Relaxed point defects in Ba8Mn8O21 (Pm)

Each is one defect in a periodic cell, named by the atoms that it adds and removes. Nearby atoms may have rearranged, and its site needn't be the most stable one. Unless it was free, the lattice is the bulk crystal's, which may come from another functional.

One Mn vacancy (Ba16Mn15O42, net moment 3 μB), relaxed in r2SCAN+U:
73
Lattice="5.6882 -9.3613 0.0012 0 -18.7227 0 -5.623 0 -9.8968" pbc="T T T"
Ba 0.041 -18.714 -9.887
O -1.273 -23.401 -9.388
O -1.242 -14.049 -9.373
O -4.448 -4.679 -9.38
O -4.484 -14.036 -9.335
Ba -2.889 -11.746 -8.306
Ba -2.905 -6.848 -8.251
O -0.111 -25.839 -8.181
Ba -2.9 -21.23 -8.238
O -0.006 -16.495 -8.223
O -0.056 -11.646 -8.16
O -0.058 -20.999 -8.14
Ba -2.859 -16.09 -8.055
O 1.17 -9.353 -7.355
O 1.292 -18.835 -7.305
Ba -0.043 -23.413 -6.603
Mn 0.074 -17.449 -6.59
Ba -0.085 -14.114 -6.592
Mn 0.08 -10.681 -6.56
Mn 0.04 -7.998 -6.559
Mn 0.132 -20.122 -6.5
O -2.808 -13.743 -6.449
O -2.896 -4.659 -6.295
O -1.396 -16.608 -5.95
O -1.435 -20.893 -5.892
O -1.464 -7.169 -5.898
O 1.237 -25.704 -5.799
O -1.584 -11.426 -5.823
O 1.29 -21.192 -5.607
O 1.416 -16.239 -5.625
O 1.389 -11.834 -5.618
O -0.05 -18.773 -5.157
O -0.086 -9.326 -5.178
Mn -2.599 -12.688 -5.039
Ba 2.727 -18.658 -4.862
Mn 2.895 -15.344 -4.899
Mn 2.898 -12.692 -4.899
Ba 2.772 -9.188 -4.919
O -1.365 -13.647 -4.166
O -1.553 -4.662 -4.107
Ba -0.251 -16.55 -3.444
O 2.703 -21.06 -3.283
Ba -0.109 -20.764 -3.302
Ba -0.055 -11.378 -3.315
Ba -0.026 -7.266 -3.342
O 2.753 -16.348 -3.233
O 2.757 -11.703 -3.237
O 2.731 -25.8 -3.1
O 3.998 -18.708 -2.374
O 1.532 -18.704 -2.338
O 1.534 -9.366 -2.297
O 4.007 -9.367 -2.342
Ba 2.836 -23.415 -1.741
Mn 2.773 -20.01 -1.658
Mn 2.769 -17.41 -1.632
Ba 2.818 -14.051 -1.629
Mn 2.783 -10.649 -1.618
Mn 2.773 -8.067 -1.608
O 4.205 -25.733 -0.862
O 1.356 -21.076 -0.891
O 4.192 -21.072 -0.891
O 1.354 -16.355 -0.876
O 4.208 -16.367 -0.909
O 1.343 -11.738 -0.885
O 4.205 -11.736 -0.892
O 1.351 -7.024 -0.842
O 2.804 -18.724 -0.215
O 2.815 -9.453 -0.139
Mn 5.611 -24.762 -0.002
Mn 5.598 -22.048 0
Ba -0.003 -18.703 -0.02
Mn 5.615 -15.403 -0.012
Mn 5.619 -12.692 -0.002
